Relaxed surfaces of Si4TeSe7 (P2)

Miller indices refer to the conventional cell with roughly a = 6.0 Å, b = 6.0 Å, c = 9.2 Å, beta = 90.0°. A slab's termination, or an adsorbate's site, needn't be the most stable one. Unless it was free, the lattice is the bulk crystal's, which may come from another functional.

A (100) slab (14 Se, 8 Si and 2 Te atoms), relaxed in r2SCAN with the first 8 atoms held:
24
Lattice="5.9296 0 0 0 9.266 0 0 0 26.0533" pbc="T T F"
Si 0.027 1.124 11.571
Si 3.005 3.413 11.616
Se 1.498 2.265 12.909
Se 4.32 4.503 13.144
Te 4.466 9.136 13.144
Se 1.498 6.741 13.379
Si 3.005 5.593 14.672
Si 0.027 7.882 14.717
Te 4.495 8.147 6.65
Se 4.305 5.572 6.831
Se 1.444 6.825 7.614
Si 3.106 5.876 8.798
Si 5.817 7.89 8.828
Se 1.245 0.094 9.93
Se 1.779 4.437 9.987
Se 4.486 2.306 10.282
Se 4.447 6.874 10.336
Se 4.483 6.685 16.037
Se 1.648 4.46 16.178
Se 1.312 9.052 16.162
Se 4.772 2.377 16.34
Si 2.808 2.818 17.162
Si 5.763 0.663 17.839
Se 1.712 1.931 18.846
